Relaxed structures from a DFT study of the asymmetric 90° grain boundary (1 0 1)/(1 1 -2) in MnP-type RhSi

They can include metastable forms and reference structures, such as a clean host or a free molecule. Learned potentials proposed many of the starting structures, and made any amorphous part.

A form of the boundary (120 Rh and 120 Si atoms), relaxed in r2SCAN:
240
Lattice="8.9986 0 0.0062 -4.2659 11.698 -0.0008 -1.9627 4.3399 31.3864" pbc="T T T"
Rh 3.319 0.401 0.843
Rh 7.81 0.4 0.84
Rh 6.734 3.339 0.828
Rh 5.685 6.233 0.84
Rh 4.627 9.148 0.834
Rh 2.249 3.343 0.851
Rh 1.196 6.234 0.861
Rh 0.13 9.146 0.861
Si 1.075 1.24 1.068
Si -0.006 4.155 1.085
Si -1.053 7.068 1.1
Si -2.113 9.999 1.091
Si 4.512 2.518 1.541
Si 3.469 5.425 1.552
Si 2.409 8.321 1.554
Si 1.306 11.265 1.579
Si 6.812 1.7 2.581
Si 5.763 4.615 2.618
Si 4.72 7.54 2.622
Si 3.638 10.46 2.583
Si 1.284 2.97 3.096
Si 0.223 5.862 3.108
Si -0.871 8.799 3.117
Si -1.943 11.758 3.079
Rh 0.093 0.904 3.321
Rh 4.581 0.926 3.321
Rh -0.982 3.782 3.326
Rh 3.536 3.812 3.332
Rh -2.021 6.699 3.34
Rh 2.491 6.694 3.346
Rh -3.111 9.645 3.327
Rh 1.405 9.583 3.322
Rh 6.757 1.674 4.994
Rh 1.173 4.53 5.02
Rh 5.657 4.601 5.023
Rh 0.153 7.449 5.047
Rh 4.645 7.506 5.04
Rh 3.544 10.413 4.977
Rh -1.002 10.534 4.958
Rh 2.236 1.699 5.068
Si 1.286 11.224 5.121
Si 2.387 8.322 5.249
Si 4.495 2.528 5.274
Si 3.422 5.408 5.254
Si -0.004 0.899 5.723
Si -1.065 3.741 5.761
Si -2.113 6.659 5.756
Si -3.192 9.607 5.791
Si -0.857 8.868 6.662
Si 0.184 5.836 6.799
Si -1.91 11.749 6.844
Si 1.336 2.978 6.911
Si 5.816 1.084 7.053
Si 2.585 10.134 7.159
Si 4.718 4.26 7.312
Si 3.727 7.166 7.252
Rh 2.426 5.138 7.446
Rh 0.305 10.85 7.415
Rh 4.832 11.023 7.403
Rh 7.012 5.05 7.453
Rh 3.68 2.107 7.639
Rh 8.034 2.136 7.596
Rh 5.995 7.934 7.571
Rh 1.491 8.027 7.629
Si -0.919 7.876 8.89
Si 5.78 2.267 9.022
Rh 2.486 11.606 9.12
Rh 0.138 5.801 9.234
Rh 4.566 5.818 9.162
Rh -2.032 11.683 9.213
Si 0.166 3.313 9.355
Si 2.557 9.129 9.503
Si -4.267 12.363 9.504
Si 2.352 6.472 9.604
Rh 2.462 3.957 9.884
Rh 6.919 4.095 9.929
Rh 0.316 9.838 9.861
Rh 4.813 9.875 9.921
Si 5.79 7.711 10.039
Si 3.431 1.809 10.078
Si 4.659 4.124 10.916
Si -1.947 9.962 10.852
Rh 1.1 1.942 11.214
Rh 3.5 7.784 11.248
Rh 5.635 1.952 11.322
Rh -1.007 7.792 11.279
Si 1.476 11.185 11.445
Si -0.865 5.35 11.521
Si -1.102 2.693 11.661
Si 1.249 8.528 11.674
Rh 1.377 6.068 11.908
Rh 5.843 6.066 11.89
Rh -0.788 11.91 11.895
Rh 3.728 11.912 11.869
Si 2.337 3.876 12.22
Si 4.716 9.739 12.239
Si -3.047 11.958 12.937
Si 3.588 6.102 12.972
Rh 0.094 3.965 13.312
Rh 4.578 3.951 13.323
Rh -2.053 9.785 13.292
Rh 2.456 9.811 13.298
Si -1.936 7.325 13.545
Si 0.42 13.169 13.556
Si 6.83 4.704 13.734
Si 0.2 10.56 13.713
Rh 2.429 2.202 13.948
Rh 4.803 8.039 13.941
Rh 6.945 2.233 13.964
Rh 0.313 8.083 13.964
Si 1.3 5.911 14.302
Si 3.661 11.759 14.273
Si 0.17 2.267 15.028
Si 2.54 8.125 15.024
Rh -3.105 11.795 15.349
Rh -0.964 5.982 15.382
Rh 3.528 5.955 15.38
Rh 1.404 11.831 15.374
Si 3.645 3.484 15.598
Si -2.987 9.329 15.585
Si 5.779 6.715 15.802
Si -0.854 12.56 15.789
Rh 1.388 4.212 16.013
Rh 5.896 4.249 16.038
Rh -0.736 10.088 16.007
Rh 3.756 10.062 16.005
Si 0.251 7.919 16.363
Si 2.622 13.777 16.359
Si -0.87 4.285 17.114
Si 1.492 10.133 17.085
Rh -2.011 8.004 17.445
Rh 2.479 7.96 17.423
Rh -4.154 13.811 17.423
Rh 0.362 13.842 17.439
Si 2.591 5.484 17.674
Si -4.039 11.339 17.653
Si 2.371 2.874 17.831
Si 4.728 8.718 17.842
Rh 0.336 6.232 18.089
Rh 4.844 6.259 18.095
Rh -1.786 12.093 18.064
Rh 2.698 12.079 18.075
Si 5.838 4.086 18.45
Si -0.796 9.942 18.414
Si -1.924 6.305 19.148
Si 0.455 12.167 19.167
Rh -0.936 4.131 19.518
Rh 3.579 4.134 19.492
Rh -3.051 9.978 19.497
Rh 1.415 9.976 19.479
Si 1.542 7.515 19.713
Si -5.105 13.351 19.72
Si 1.316 4.859 19.942
Si 3.657 10.693 19.866
Rh -0.709 8.26 20.139
Rh 3.799 8.252 20.108
Rh -2.843 14.091 20.064
Rh 1.691 14.102 20.173
Si 4.738 6.082 20.535
Si -1.867 11.919 20.471
Si -2.998 8.332 21.348
Si -0.639 14.235 21.309
Rh -2.021 6.169 21.466
Rh 2.476 6.206 21.526
Rh -4.127 11.949 21.458
Rh 0.33 12.087 21.503
Si 0.439 9.572 21.783
Si 7.059 3.681 21.883
Si 0.234 6.915 21.884
Si 2.625 12.731 22.032
Rh 4.824 4.361 22.174
Rh -1.774 10.225 22.225
Rh 2.653 10.243 22.153
Rh 0.306 4.438 22.267
Si -2.989 13.776 22.365
Si 3.711 8.168 22.497
Rh -0.888 13.937 23.748
Rh 1.301 8.017 23.758
Rh -3.204 8.11 23.816
Rh -5.242 13.908 23.791
Rh 0.366 10.905 23.941
Rh -4.22 10.993 23.933
Rh -2.04 5.021 23.984
Rh 2.487 5.194 23.972
Si -0.935 8.878 24.134
Si -1.926 11.784 24.075
Si 0.207 5.909 24.228
Si -3.024 14.96 24.333
Si 4.702 4.295 24.543
Si 1.455 13.065 24.476
Si 2.608 10.208 24.588
Si 3.649 7.176 24.725
Si 5.983 6.437 25.596
Si 4.904 9.384 25.631
Si 3.857 12.303 25.626
Si 2.795 15.145 25.664
Si 0.405 7.722 26.138
Si -0.63 10.635 26.133
Si -1.703 13.516 26.113
Si 1.506 4.819 26.266
Rh -1.854 8.538 26.347
Rh 2.639 8.594 26.34
Rh 0.555 14.344 26.319
Rh 3.794 5.509 26.429
Rh -0.752 5.63 26.409
Rh -2.865 11.443 26.364
Rh 1.619 11.514 26.367
Rh -3.965 14.37 26.393
Rh 0.3 9.35 28.041
Rh 4.812 9.344 28.047
Rh 5.903 6.399 28.06
Rh 1.386 6.46 28.065
Rh -0.744 12.232 28.055
Rh 3.774 12.261 28.061
Rh -1.79 15.118 28.066
Rh 2.699 15.139 28.066
Si 4.735 4.285 28.308
Si 3.663 7.245 28.27
Si 2.569 10.182 28.279
Si 1.508 13.074 28.291
Si -0.846 5.584 28.804
Si -1.928 8.504 28.765
Si -2.971 11.428 28.769
Si -4.02 14.344 28.806
Si 1.486 4.779 29.808
Si 0.383 7.723 29.833
Si -0.677 10.619 29.835
Si -1.72 13.525 29.846
Si 4.904 6.044 30.296
Si 3.845 8.976 30.287
Si 2.798 11.889 30.302
Si 1.716 14.804 30.319
Rh 2.661 6.897 30.525
Rh -2.893 9.81 30.547
Rh 1.596 9.81 30.526
Rh 0.543 12.701 30.536
Rh -5.019 15.644 30.547
Rh -0.527 15.643 30.544
Rh -1.835 6.896 30.553
Rh -3.942 12.705 30.559

A form of the boundary (120 Rh and 120 Si atoms), relaxed in r2SCAN:
240
Lattice="8.9986 0 0.0091 -4.2659 11.698 -0.0023 -1.0194 1.3927 31.3857" pbc="T T T"
Rh 2.797 1.859 0.836
Rh 7.278 1.874 0.822
Rh 6.22 4.777 0.836
Rh 5.148 7.684 0.841
Rh 4.072 10.634 0.841
Rh 1.735 4.782 0.851
Rh 0.65 7.702 0.868
Rh -0.415 10.633 0.863
Si 0.545 2.695 1.068
Si -0.517 5.615 1.091
Si -1.594 8.532 1.102
Si -2.663 11.467 1.071
Si 5.056 1.055 1.539
Si 4.002 3.956 1.539
Si 2.928 6.864 1.567
Si 1.842 9.811 1.587
Si 7.344 0.246 2.599
Si 6.302 3.154 2.613
Si 5.251 6.069 2.619
Si 4.164 8.996 2.586
Si 1.816 1.506 3.072
Si 0.766 4.402 3.097
Si -0.332 7.337 3.125
Si -1.419 10.29 3.085
Rh -0.437 2.326 3.313
Rh 4.073 2.342 3.32
Rh -1.478 5.233 3.333
Rh 3.034 5.217 3.343
Rh -2.582 8.173 3.339
Rh 1.936 8.15 3.335
Rh -3.661 11.14 3.313
Rh 0.851 11.166 3.332
Rh 2.747 0.223 5.024
Rh 7.274 0.26 5.024
Rh 1.717 3.054 5.004
Rh 6.203 3.111 5.02
Rh 0.699 5.989 5.046
Rh 5.188 6 5.035
Rh 4.068 8.974 4.981
Rh -0.466 9.071 4.969
Si 2.94 6.852 5.233
Si 1.832 9.845 5.162
Si 4.996 1.055 5.282
Si 3.973 3.904 5.26
Si -1.561 5.18 5.741
Si -3.762 11.125 5.707
Si -0.514 2.293 5.757
Si -2.669 8.113 5.798
Si -0.301 7.411 6.668
Si 0.751 4.359 6.783
Si -1.449 10.276 6.8
Si 1.827 1.49 6.871
Si 3.103 8.648 7.119
Si 4.25 5.634 7.234
Si 2.098 11.625 7.256
Si 5.315 2.701 7.368
Rh 3.006 3.549 7.438
Rh 0.853 9.486 7.359
Rh 5.356 9.556 7.407
Rh 7.551 3.591 7.457
Rh 4.081 0.593 7.6
Rh 8.6 0.66 7.604
Rh 6.525 6.43 7.56
Rh 2.039 6.539 7.618
Si -0.409 6.361 8.865
Rh 3.059 10.038 9.095
Rh 0.682 4.33 9.196
Rh 5.078 4.301 9.172
Rh -1.486 10.195 9.212
Si 0.636 1.869 9.362
Si 0.895 10.764 9.367
Si 3.103 7.614 9.488
Si -3.745 10.929 9.499
Si 2.875 5.043 9.552
Rh 7.41 2.577 9.933
Rh 0.856 8.349 9.88
Rh 5.343 8.391 9.909
Rh 2.859 2.637 9.987
Si 6.296 6.207 10.017
Si 3.706 0.568 10.182
Si 5.177 2.588 10.88
Si -1.46 8.426 10.861
Rh -0.487 6.284 11.239
Rh 4.026 6.294 11.247
Rh 1.788 12.079 11.226
Rh -2.69 12.181 11.268
Si -0.377 3.834 11.44
Si 1.998 9.654 11.537
Si 8.31 1.188 11.62
Si 1.773 7.02 11.69
Rh 1.868 4.596 11.914
Rh 6.345 4.553 11.852
Rh -0.298 10.391 11.877
Rh 4.212 10.438 11.878
Si 5.215 8.261 12.235
Si 2.826 2.428 12.307
Si 4.098 4.621 12.979
Si -2.552 10.466 12.961
Rh 0.566 2.467 13.284
Rh 5.063 2.464 13.317
Rh -1.562 8.293 13.285
Rh 2.962 8.325 13.323
Si -1.455 5.828 13.515
Si 0.901 11.693 13.51
Si 7.313 3.222 13.706
Si 0.68 9.068 13.731
Rh 7.421 0.745 13.941
Rh 0.805 6.587 13.942
Rh 5.294 6.56 13.938
Rh 2.911 0.722 13.968
Si 1.786 4.421 14.301
Si 4.151 10.288 14.289
Si 0.65 0.795 15.032
Si 3.028 6.645 15.045
Rh -0.479 4.49 15.352
Rh 4.009 4.489 15.392
Rh -2.632 10.327 15.369
Rh 1.881 10.356 15.366
Si 4.12 2.011 15.599
Si -2.526 7.855 15.591
Si 6.271 5.241 15.796
Si -0.375 11.085 15.787
Rh 1.864 2.74 16.021
Rh 6.377 2.769 16.018
Rh -0.264 8.607 15.995
Rh 4.224 8.606 16.034
Si 0.717 6.451 16.342
Si 3.095 12.301 16.354
Si -0.406 2.808 17.098
Si 1.959 8.675 17.086
Rh -1.549 6.536 17.448
Rh 2.94 6.509 17.444
Rh -3.676 12.351 17.446
Rh 0.834 12.374 17.418
Si 3.065 4.028 17.655
Si -3.568 9.874 17.68
Si 2.844 1.403 17.876
Si 5.2 7.268 17.872
Rh 0.783 4.771 18.063
Rh 5.307 4.803 18.101
Rh -1.318 10.632 18.07
Rh 3.179 10.629 18.102
Si 6.297 2.63 18.426
Si -0.353 8.475 18.407
Si 0.919 10.668 19.079
Si -1.47 4.835 19.151
Rh -0.467 2.658 19.509
Rh 4.043 2.705 19.509
Rh -2.6 8.544 19.535
Rh 1.877 8.5 19.472
Si 1.972 6.076 19.696
Si 1.747 3.442 19.849
Si -4.565 11.908 19.767
Si 4.122 9.262 19.947
Rh 6.435 0.915 20.118
Rh -0.281 6.802 20.139
Rh 4.232 6.813 20.147
Rh 1.957 1.017 20.161
Si 5.205 4.67 20.525
Si -1.432 10.508 20.507
Si 0.039 12.528 21.204
Si -2.551 6.889 21.37
Rh 0.886 10.459 21.4
Rh -1.598 4.706 21.477
Rh 2.889 4.747 21.507
Rh -3.665 10.519 21.454
Si 0.87 8.053 21.834
Si 7.49 2.167 21.887
Si 0.642 5.482 21.898
Si 2.85 2.332 22.019
Si 3.109 11.227 22.024
Rh 5.231 2.902 22.174
Rh -1.333 8.795 22.214
Rh 3.063 8.766 22.191
Rh 0.686 3.058 22.291
Si 4.154 6.735 22.522
Rh 1.706 6.557 23.769
Rh -2.78 6.666 23.827
Rh -4.855 12.436 23.782
Rh -0.336 12.503 23.786
Rh -3.806 9.505 23.929
Rh 0.739 9.547 23.948
Rh -1.611 3.54 23.98
Rh 2.892 3.61 24.027
Si -1.57 10.395 24.019
Si 1.647 1.471 24.131
Si -0.505 7.462 24.153
Si 0.642 4.448 24.267
Si 1.918 11.606 24.516
Si 5.194 2.82 24.586
Si 2.994 8.737 24.604
Si 4.046 5.685 24.719
Si 6.414 4.983 25.589
Si 5.306 7.916 25.645
Si 4.259 10.804 25.63
Si 7.507 1.971 25.679
Si -0.228 9.192 26.126
Si -1.251 12.041 26.105
Si 1.914 3.251 26.224
Si 0.805 6.244 26.153
Rh 3.046 7.107 26.341
Rh 5.264 1.175 26.364
Rh 4.211 4.025 26.417
Rh -0.323 4.122 26.405
Rh -1.443 7.096 26.351
Rh -2.458 9.985 26.366
Rh 2.028 10.042 26.382
Rh -3.529 12.836 26.363
Rh 6.327 4.923 28.047
Rh 0.711 7.879 28.044
Rh 2.894 1.93 28.054
Rh 7.406 1.956 28.073
Rh 1.81 4.946 28.052
Rh 5.223 7.863 28.053
Rh -0.328 10.754 28.066
Rh 4.182 10.77 28.074
Si 5.164 2.806 28.302
Si 4.078 5.759 28.262
Si 2.979 8.694 28.29
Si 1.929 11.59 28.314
Si -0.419 4.1 28.8
Si -1.506 7.027 28.767
Si -2.557 9.942 28.773
Si -3.599 12.85 28.788
Si 1.903 3.285 29.799
Si 0.817 6.232 29.819
Si -0.257 9.14 29.848
Si -1.311 12.041 29.847
Si 6.408 1.629 30.315
Si 5.339 4.564 30.285
Si 4.262 7.481 30.296
Si 3.2 10.401 30.319
Rh -0.327 2.462 30.545
Rh 4.16 2.463 30.523
Rh -1.403 5.412 30.546
Rh 3.095 5.394 30.519
Rh 2.01 8.314 30.536
Rh -2.475 8.319 30.55
Rh -3.533 11.222 30.564
Rh 0.948 11.237 30.55

A form of the boundary (120 Rh and 120 Si atoms), relaxed in r2SCAN:
240
Lattice="8.9986 0 0.0034 -4.2659 11.698 0.0069 -0.8342 1.2735 31.3586" pbc="T T T"
Rh 2.812 1.847 0.825
Rh 7.295 1.852 0.819
Rh 1.752 4.775 0.839
Rh 6.238 4.768 0.826
Rh 0.637 7.716 0.88
Rh 5.127 7.703 0.853
Rh -0.427 10.641 0.866
Rh 4.055 10.641 0.853
Si 0.557 2.685 1.045
Si -0.499 5.615 1.077
Si -1.608 8.539 1.103
Si -2.68 11.471 1.067
Si 5.066 1.053 1.531
Si 4.024 3.949 1.525
Si 2.912 6.868 1.597
Si 1.823 9.82 1.6
Si 7.329 0.243 2.628
Si 6.319 3.144 2.601
Si 5.271 6.068 2.612
Si 4.136 9.007 2.614
Si 1.825 1.512 3.041
Si 0.796 4.367 3.058
Si -0.346 7.343 3.148
Si -1.444 10.321 3.066
Rh -0.426 2.306 3.308
Rh 4.095 2.335 3.311
Rh -1.447 5.209 3.319
Rh 3.077 5.187 3.339
Rh -2.612 8.2 3.334
Rh -3.687 11.153 3.317
Rh 0.835 11.186 3.336
Rh 1.907 8.182 3.366
Rh -0.518 9.148 4.947
Rh 2.714 0.288 4.991
Rh 1.738 3.026 4.996
Rh 6.24 3.086 5.017
Rh 0.788 5.877 4.999
Rh 5.241 5.99 5.048
Rh 4.021 9.018 5.032
Rh 7.237 0.244 5.059
Si 4.009 3.891 5.244
Si 2.986 6.856 5.224
Si 1.762 9.872 5.232
Si 4.988 1.047 5.304
Si -1.496 5.141 5.701
Si -2.677 8.136 5.746
Si -3.794 11.154 5.715
Si -0.512 2.25 5.751
Si -0.132 7.387 6.482
Si 0.804 4.301 6.772
Si -1.441 10.441 6.772
Si 1.795 1.495 6.91
Si 4.281 5.617 7.228
Si 3.024 8.689 7.166
Si 5.385 2.69 7.358
Rh 3.06 3.545 7.418
Rh -1.387 3.588 7.449
Rh 0.698 9.463 7.433
Rh 5.392 9.562 7.425
Si 2.003 11.586 7.418
Rh 8.552 0.633 7.628
Rh 4.025 0.711 7.585
Rh -2.373 6.399 7.567
Rh 2.046 6.513 7.635
Si -1.469 8.338 8.39
Si -0.289 6.145 8.895
Rh 5.168 4.274 9.144
Rh 0.807 4.177 9.165
Rh 2.972 10.036 9.156
Rh -1.572 10.364 9.284
Si 0.742 1.763 9.358
Si 3.139 7.61 9.481
Si -3.854 10.929 9.549
Si 2.97 4.927 9.574
Rh 0.771 8.222 9.779
Rh 3.055 2.432 9.878
Rh 7.515 2.528 9.924
Rh 5.461 8.336 9.898
Si -0.068 12.042 10.004
Si 6.381 6.128 10.081
Si 5.284 2.513 10.854
Si -1.355 8.429 11.001
Rh 4.088 6.265 11.211
Rh -2.608 12.148 11.241
Rh -0.436 6.216 11.281
Rh 1.939 12.042 11.289
Si -0.293 3.776 11.442
Si 2.002 9.626 11.418
Si 8.43 1.138 11.63
Si 1.81 6.976 11.66
Rh 1.971 4.509 11.846
Rh 6.415 4.489 11.86
Rh -0.24 10.385 11.885
Rh 4.276 10.364 11.853
Si 2.944 2.331 12.212
Si 5.279 8.223 12.251
Si 4.168 4.564 12.943
Si -2.499 10.452 12.945
Rh 0.67 2.425 13.263
Rh 5.152 2.405 13.295
Rh 3.001 8.276 13.278
Rh -1.506 8.291 13.359
Si -1.382 5.787 13.521
Si 1.004 11.648 13.509
Si 7.407 3.17 13.7
Si 0.757 9.032 13.716
Rh 2.997 0.673 13.943
Rh 0.873 6.543 13.945
Rh 5.366 6.516 13.928
Rh 7.51 0.715 13.963
Si 1.874 4.376 14.259
Si 4.208 10.236 14.265
Si 0.732 0.751 15.003
Si 3.1 6.593 15.015
Rh -0.388 4.44 15.347
Rh 4.095 4.425 15.344
Rh -2.561 10.283 15.355
Rh 1.954 10.311 15.366
Si 4.214 1.957 15.58
Si -2.448 7.808 15.598
Si 6.359 5.187 15.76
Si -0.303 11.037 15.778
Rh 1.956 2.683 15.992
Rh 6.472 2.712 16.003
Rh -0.184 8.57 16.014
Rh 4.298 8.554 16.011
Si 0.811 6.401 16.343
Si 3.178 12.243 16.355
Si -0.298 2.759 17.093
Si 2.037 8.618 17.099
Rh -1.455 6.479 17.43
Rh 3.038 6.452 17.413
Rh -3.599 12.279 17.395
Rh 0.913 12.322 17.415
Si 3.153 3.962 17.642
Si -3.497 9.824 17.658
Si 2.906 1.346 17.849
Si 5.293 7.207 17.837
Rh 5.416 4.703 17.999
Rh 0.91 4.718 18.08
Rh -1.241 10.589 18.063
Rh 3.241 10.569 18.095
Si 6.409 2.542 18.413
Si -0.257 8.431 18.415
Si -1.368 4.771 19.107
Si 0.967 10.663 19.146
Rh -0.365 2.63 19.505
Rh 4.15 2.61 19.473
Rh -2.504 8.505 19.498
Rh 1.939 8.485 19.512
Si 2.1 6.019 19.698
Si -4.52 11.856 19.728
Si 1.909 3.368 19.94
Si 4.204 9.218 19.916
Rh 6.518 0.846 20.117
Rh 1.972 0.952 20.069
Rh -0.178 6.729 20.147
Rh 4.347 6.779 20.077
Si 5.266 4.565 20.357
Si -1.374 10.481 20.504
Si -2.471 6.866 21.277
Si 3.978 0.952 21.354
Rh -3.604 10.467 21.434
Rh -1.55 4.658 21.46
Rh 0.855 10.563 21.48
Rh 3.14 4.773 21.579
Si 7.765 2.066 21.809
Si 0.941 8.068 21.784
Si 0.771 5.385 21.877
Si 3.169 11.231 22
Rh 5.483 2.63 22.074
Rh 0.938 2.959 22.202
Rh -1.257 8.721 22.214
Rh 3.103 8.818 22.193
Si 4.199 6.849 22.463
Si 5.379 4.656 22.968
Rh 1.865 6.481 23.723
Rh -4.641 12.361 23.73
Rh 6.283 6.596 23.791
Rh -0.115 12.283 23.773
Si 1.908 1.408 23.94
Rh -1.482 3.432 23.933
Rh 3.213 3.531 23.925
Rh -3.701 9.407 23.905
Rh 0.851 9.45 23.94
Si -1.475 10.305 24
Si -0.371 7.378 24.13
Si 0.887 4.305 24.192
Si 2.116 11.499 24.448
Si 5.351 2.553 24.586
Si 3.107 8.694 24.586
Si 4.043 5.608 24.876
Si 7.704 1.841 25.643
Si 6.588 4.858 25.612
Si 4.422 10.744 25.607
Si 5.407 7.854 25.657
Si 2.148 3.122 26.126
Si 0.925 6.138 26.134
Si -0.098 9.104 26.114
Si -1.078 11.947 26.054
Rh -0.111 3.976 26.326
Rh -1.331 7.004 26.31
Rh -2.33 9.908 26.341
Rh -3.326 12.75 26.299
Rh 4.428 3.846 26.411
Rh 3.123 7.117 26.359
Rh 2.173 9.968 26.362
Rh 1.197 12.707 26.367
Rh 3.076 1.809 28.022
Rh 7.598 1.842 28.041
Rh 2.004 4.813 27.992
Rh 6.523 4.795 28.024
Rh 0.834 7.807 28.019
Rh 5.358 7.786 28.039
Rh -0.185 10.659 28.047
Rh 4.337 10.688 28.05
Si 4.257 5.652 28.21
Si 5.355 2.674 28.292
Si 3.115 8.627 28.3
Si 2.086 11.482 28.316
Si -0.225 3.987 28.744
Si -1.36 6.926 28.746
Si -3.418 12.751 28.73
Si -2.408 9.851 28.757
Si 2.087 3.174 29.758
Si 0.998 6.127 29.761
Si -0.113 9.046 29.833
Si -1.156 11.941 29.827
Si 6.59 1.524 30.291
Si 5.519 4.455 30.255
Si 4.41 7.379 30.281
Si 3.354 10.309 30.313
Rh -0.145 2.354 30.505
Rh 4.337 2.353 30.492
Rh -1.216 5.291 30.505
Rh 3.273 5.279 30.478
Rh -2.328 8.226 30.532
Rh 2.159 8.219 30.519
Rh -3.384 11.143 30.539
Rh 1.099 11.147 30.533
